Relaxed structures from a DFT study of Fe on Ta's site in TaN (P-6m2)

They can include metastable forms and reference structures, such as a clean host or a free molecule. Learned potentials proposed many of the starting structures, and made any amorphous part.

A periodic cell (FeN48Ta47, net moment 2.9 μB), relaxed in PBEsol:
96
Lattice="0 -10.1294 0 -8.7723 5.0647 0 0 0 -11.4834" pbc="T T T"
N -2.923 -8.44 -10.055
N -0.002 -8.441 -10.055
N -4.396 -5.915 -10.055
N -1.461 -5.911 -10.055
N -5.846 -3.376 -10.055
N -2.925 -3.375 -10.055
N -1.452 -0.85 -10.055
N -7.31 -0.833 -10.055
N -4.387 -0.846 -10.055
N -7.31 -5.86 -10.027
N -0.043 -3.401 -10.027
N -5.805 1.663 -10.027
Ta -7.31 2.532 -8.671
Ta -1.462 -7.597 -8.615
Ta -8.768 -5.062 -8.617
Ta -5.852 -5.062 -8.617
Ta -2.928 -5.067 -8.614
Ta -0.004 -5.062 -8.617
Ta -7.31 -2.528 -8.614
Ta -4.386 -2.533 -8.615
Ta -1.462 -2.538 -8.617
Ta -5.844 0.002 -8.617
Ta -2.92 -0.002 -8.614
Ta -4.386 2.527 -8.617
N -4.388 -5.91 -7.176
N -1.462 -5.908 -7.178
N -8.771 -3.377 -7.178
N -5.849 -3.377 -7.178
N -2.923 -3.378 -7.178
N -7.31 -0.842 -7.176
N -4.385 -0.843 -7.178
N -1.46 -0.845 -7.176
N -8.763 1.693 -7.188
N -5.857 1.693 -7.188
N -2.924 1.687 -7.178
N -7.31 4.21 -7.188
Ta -1.462 -7.597 -5.743
Ta -5.849 -5.068 -5.743
Ta -2.924 -5.065 -5.743
Ta -7.31 -2.533 -5.743
Ta -4.386 -2.533 -5.743
Ta -1.459 -2.532 -5.743
Ta -8.77 0.002 -5.743
Ta -5.85 0.002 -5.743
Ta -2.924 0 -5.743
Ta -7.31 2.532 -5.743
Ta -4.389 2.533 -5.743
Ta -8.771 5.062 -5.743
N -4.388 -5.91 -4.309
N -1.462 -5.908 -4.307
N -8.771 -3.377 -4.307
N -5.849 -3.377 -4.307
N -2.923 -3.378 -4.307
N -7.31 -0.842 -4.309
N -4.385 -0.843 -4.307
N -1.46 -0.845 -4.309
N -8.763 1.693 -4.297
N -5.857 1.693 -4.297
N -2.924 1.687 -4.307
N -7.31 4.21 -4.297
Ta -1.462 -7.597 -2.87
Ta -8.768 -5.062 -2.869
Ta -5.852 -5.062 -2.869
Ta -2.928 -5.067 -2.871
Ta -0.004 -5.062 -2.869
Ta -7.31 -2.528 -2.871
Ta -4.386 -2.533 -2.87
Ta -1.462 -2.538 -2.869
Ta -5.844 0.002 -2.869
Ta -2.92 -0.002 -2.871
Ta -4.386 2.527 -2.869
Ta -7.31 2.532 -2.814
N -7.31 -5.859 -1.458
N -0.043 -3.401 -1.458
N -5.805 1.663 -1.458
N -2.923 -8.44 -1.43
N -0.002 -8.441 -1.43
N -4.396 -5.915 -1.43
N -1.461 -5.911 -1.43
N -5.846 -3.376 -1.43
N -2.925 -3.375 -1.43
N -1.452 -0.85 -1.43
N -7.31 -0.833 -1.43
N -4.387 -0.846 -1.43
Ta -1.462 -7.597 -0.001
Ta -5.875 -5.083 -0.001
Ta -2.928 -5.068 -0.001
Ta -7.31 -2.527 -0.001
Ta -4.386 -2.533 -0.001
Ta -1.433 -2.547 -0.001
Ta -8.77 0.032 -0.001
Ta -5.85 0.032 -0.001
Ta -2.92 -0.003 -0.001
Fe -7.31 2.532 -0.001
Ta -4.415 2.518 -0.001
Ta -8.746 5.047 -0.001

A periodic cell (FeN48Ta47, net moment 2.7 μB), relaxed in PBEsol:
96
Lattice="0 -10.1294 0 -8.7723 5.0647 0 0 0 -11.4834" pbc="T T T"
N -2.924 -8.439 -10.056
N -0.002 -8.442 -10.056
N -4.397 -5.915 -10.056
N -1.461 -5.91 -10.056
N -5.846 -3.377 -10.056
N -2.925 -3.374 -10.056
N -1.451 -0.85 -10.056
N -7.31 -0.832 -10.056
N -4.388 -0.846 -10.056
N -7.31 -5.86 -10.028
N -0.043 -3.401 -10.028
N -5.806 1.664 -10.028
Ta -7.31 2.532 -8.671
Ta -1.462 -7.597 -8.615
Ta -8.768 -5.062 -8.615
Ta -5.852 -5.062 -8.615
Ta -2.928 -5.067 -8.614
Ta -0.004 -5.063 -8.615
Ta -7.31 -2.528 -8.614
Ta -4.386 -2.532 -8.615
Ta -1.462 -2.537 -8.615
Ta -5.844 0.002 -8.615
Ta -2.921 -0.002 -8.614
Ta -4.386 2.528 -8.615
N -4.388 -5.91 -7.176
N -1.462 -5.908 -7.177
N -8.771 -3.377 -7.177
N -5.849 -3.377 -7.177
N -2.923 -3.377 -7.177
N -7.31 -0.842 -7.176
N -4.386 -0.843 -7.177
N -1.46 -0.845 -7.176
N -8.764 1.693 -7.188
N -5.857 1.693 -7.188
N -2.925 1.687 -7.177
N -7.31 4.21 -7.188
Ta -1.462 -7.597 -5.742
Ta -5.849 -5.068 -5.742
Ta -2.924 -5.065 -5.742
Ta -7.31 -2.532 -5.742
Ta -4.386 -2.532 -5.742
Ta -1.459 -2.532 -5.742
Ta -8.77 0.002 -5.742
Ta -5.85 0.002 -5.742
Ta -2.924 0 -5.742
Ta -7.31 2.532 -5.742
Ta -4.389 2.533 -5.742
Ta -8.771 5.062 -5.742
N -4.388 -5.91 -4.308
N -1.462 -5.908 -4.306
N -8.771 -3.377 -4.306
N -5.849 -3.377 -4.306
N -2.923 -3.377 -4.306
N -7.31 -0.842 -4.308
N -4.386 -0.843 -4.306
N -1.46 -0.845 -4.308
N -8.764 1.693 -4.295
N -5.857 1.693 -4.295
N -2.925 1.687 -4.306
N -7.31 4.21 -4.295
Ta -1.462 -7.597 -2.868
Ta -8.768 -5.062 -2.868
Ta -5.852 -5.062 -2.868
Ta -2.928 -5.067 -2.87
Ta -0.004 -5.063 -2.868
Ta -7.31 -2.528 -2.87
Ta -4.386 -2.532 -2.868
Ta -1.462 -2.537 -2.868
Ta -5.844 0.002 -2.868
Ta -2.921 -0.002 -2.87
Ta -4.386 2.528 -2.868
Ta -7.31 2.532 -2.812
N -7.31 -5.86 -1.455
N -0.043 -3.401 -1.455
N -5.806 1.664 -1.455
N -2.924 -8.439 -1.427
N -0.002 -8.442 -1.427
N -4.397 -5.915 -1.428
N -1.461 -5.91 -1.427
N -5.846 -3.377 -1.427
N -2.925 -3.374 -1.427
N -1.451 -0.85 -1.428
N -7.31 -0.832 -1.428
N -4.388 -0.846 -1.427
Ta -1.462 -7.597 0
Ta -5.876 -5.08 0
Ta -2.929 -5.068 0
Ta 0 -5.033 0
Ta -7.31 -2.527 0
Ta -4.386 -2.532 0
Ta -1.435 -2.548 0
Ta -5.848 0.031 0
Ta -2.919 -0.003 0
Fe -7.31 2.532 0
Ta -4.413 2.517 0
Ta -8.745 5.049 0

A periodic cell (FeN48Ta47, net moment 3 μB), relaxed in r2SCAN:
96
Lattice="0 -10.1722 0 -8.8094 5.0861 0 0 0 -11.5388" pbc="T T T"
N -2.934 -8.476 -10.104
N -0.002 -8.475 -10.104
N -7.341 -5.881 -10.075
N -4.416 -5.94 -10.105
N -1.469 -5.936 -10.104
N -5.871 -3.389 -10.104
N -2.939 -3.39 -10.104
N -0.045 -3.417 -10.075
N -4.404 -0.85 -10.104
N -1.457 -0.854 -10.105
N -7.341 -0.834 -10.105
N -5.828 1.669 -10.075
Ta -1.468 -7.629 -8.656
Ta -8.804 -5.083 -8.657
Ta -5.878 -5.083 -8.657
Ta -2.941 -5.088 -8.655
Ta -0.005 -5.083 -8.657
Ta -7.341 -2.538 -8.655
Ta -4.405 -2.543 -8.656
Ta -1.468 -2.549 -8.657
Ta -5.868 0.003 -8.657
Ta -2.932 -0.002 -8.655
Ta -7.341 2.543 -8.711
Ta -4.404 2.537 -8.657
N -4.407 -5.935 -7.21
N -1.469 -5.933 -7.212
N -8.808 -3.391 -7.212
N -5.874 -3.391 -7.212
N -2.936 -3.392 -7.212
N -7.341 -0.845 -7.21
N -4.404 -0.847 -7.212
N -1.466 -0.849 -7.21
N -8.802 1.7 -7.222
N -5.88 1.7 -7.222
N -2.937 1.694 -7.212
N -7.341 4.23 -7.222
Ta -1.468 -7.629 -5.769
Ta -5.874 -5.088 -5.769
Ta -2.937 -5.086 -5.769
Ta -7.341 -2.542 -5.769
Ta -4.405 -2.543 -5.769
Ta -1.466 -2.543 -5.769
Ta -8.808 0.002 -5.769
Ta -5.875 0.002 -5.769
Ta -2.936 0 -5.769
Ta 0.001 -0.002 -5.769
Ta -7.341 2.543 -5.769
Ta -4.407 2.544 -5.769
N -4.407 -5.935 -4.329
N -1.469 -5.933 -4.327
N -8.808 -3.391 -4.327
N -5.874 -3.391 -4.327
N -2.936 -3.392 -4.327
N -7.341 -0.845 -4.329
N -4.404 -0.847 -4.327
N -1.466 -0.849 -4.329
N -8.802 1.7 -4.317
N -5.88 1.7 -4.317
N -2.937 1.694 -4.327
N -7.341 4.23 -4.317
Ta -1.468 -7.629 -2.883
Ta -8.804 -5.083 -2.882
Ta -5.878 -5.083 -2.882
Ta -2.941 -5.088 -2.884
Ta -0.005 -5.083 -2.882
Ta -7.341 -2.538 -2.884
Ta -4.405 -2.543 -2.883
Ta -1.468 -2.549 -2.882
Ta -5.868 0.003 -2.882
Ta -2.932 -0.002 -2.884
Ta -4.404 2.537 -2.882
Ta -7.341 2.543 -2.828
N -7.341 -5.881 -1.464
N -0.045 -3.417 -1.464
N -5.828 1.669 -1.464
N -2.934 -8.476 -1.435
N -0.002 -8.475 -1.435
N -4.416 -5.94 -1.434
N -1.469 -5.936 -1.435
N -5.871 -3.389 -1.435
N -2.939 -3.39 -1.435
N -4.404 -0.85 -1.435
N -1.457 -0.854 -1.434
N -7.341 -0.834 -1.434
Ta -1.468 -7.629 0
Ta -8.784 -5.098 0
Ta -5.898 -5.098 0
Ta -2.943 -5.09 0
Ta -0.003 -5.058 0
Ta -1.445 -2.559 0
Ta -7.341 -2.535 0
Ta -4.405 -2.543 0
Ta -5.87 0.028 0
Ta -2.93 -0.004 0
Fe -7.341 2.543 0
Ta -4.427 2.527 0

A periodic cell (FeN48Ta47, net moment 2.9 μB), relaxed in RPBE:
96
Lattice="0 -10.2686 0 -8.8929 5.1343 0 0 0 -11.6514" pbc="T T T"
N -2.962 -8.556 -10.203
N -0.002 -8.555 -10.203
N -4.459 -5.997 -10.204
N -1.483 -5.993 -10.203
N -7.411 -5.932 -10.169
N -0.05 -3.452 -10.169
N -5.927 -3.421 -10.203
N -2.967 -3.422 -10.203
N -4.446 -0.858 -10.203
N -1.47 -0.863 -10.204
N -7.411 -0.841 -10.204
N -5.878 1.682 -10.169
Ta -7.411 2.567 -8.797
Ta -1.482 -7.701 -8.741
Ta -8.888 -5.131 -8.741
Ta -5.933 -5.131 -8.741
Ta -2.969 -5.137 -8.739
Ta -0.005 -5.132 -8.741
Ta -7.411 -2.562 -8.739
Ta -4.446 -2.567 -8.741
Ta -1.483 -2.573 -8.741
Ta -5.923 0.002 -8.741
Ta -2.96 -0.003 -8.739
Ta -4.446 2.561 -8.741
N -4.448 -5.991 -7.28
N -1.483 -5.989 -7.282
N -8.892 -3.423 -7.282
N -5.93 -3.423 -7.282
N -2.964 -3.424 -7.282
N -7.411 -0.853 -7.28
N -4.446 -0.855 -7.282
N -1.48 -0.857 -7.28
N -8.885 1.716 -7.293
N -5.936 1.716 -7.293
N -2.965 1.71 -7.282
N -7.411 4.269 -7.293
Ta -1.482 -7.701 -5.826
Ta -5.929 -5.137 -5.826
Ta -2.965 -5.135 -5.826
Ta -7.411 -2.567 -5.826
Ta -4.446 -2.567 -5.826
Ta -1.479 -2.567 -5.826
Ta -8.891 0.002 -5.826
Ta -5.93 0.002 -5.826
Ta -2.964 0 -5.826
Ta 0.001 -0.003 -5.826
Ta -7.411 2.567 -5.826
Ta -4.449 2.568 -5.826
N -4.448 -5.991 -4.371
N -1.483 -5.989 -4.369
N -8.892 -3.423 -4.369
N -5.93 -3.423 -4.369
N -2.964 -3.424 -4.369
N -7.411 -0.853 -4.371
N -4.446 -0.855 -4.369
N -1.48 -0.857 -4.371
N -8.885 1.716 -4.359
N -5.936 1.716 -4.359
N -2.965 1.71 -4.369
N -7.411 4.269 -4.359
Ta -1.482 -7.701 -2.911
Ta -8.888 -5.131 -2.91
Ta -5.933 -5.131 -2.91
Ta -2.969 -5.137 -2.912
Ta -0.005 -5.132 -2.91
Ta -7.411 -2.562 -2.912
Ta -4.446 -2.567 -2.911
Ta -1.483 -2.573 -2.91
Ta -5.923 0.002 -2.91
Ta -2.96 -0.003 -2.912
Ta -7.411 2.567 -2.854
Ta -4.446 2.561 -2.91
N -7.411 -5.932 -1.482
N -0.05 -3.452 -1.482
N -5.878 1.682 -1.482
N -2.962 -8.556 -1.449
N -0.002 -8.555 -1.449
N -4.459 -5.997 -1.448
N -1.483 -5.993 -1.449
N -5.927 -3.421 -1.449
N -2.967 -3.422 -1.449
N -4.446 -0.858 -1.449
N -1.47 -0.863 -1.448
N -7.411 -0.841 -1.448
Ta -1.482 -7.701 0
Ta -8.865 -5.147 0
Ta -5.957 -5.147 0
Ta -2.971 -5.138 0
Ta -0.003 -5.104 0
Ta -7.411 -2.559 0
Ta -4.446 -2.567 0
Ta -1.458 -2.585 0
Ta -5.925 0.03 0
Ta -2.957 -0.004 0
Ta -4.471 2.549 0
Fe -7.411 2.567 0
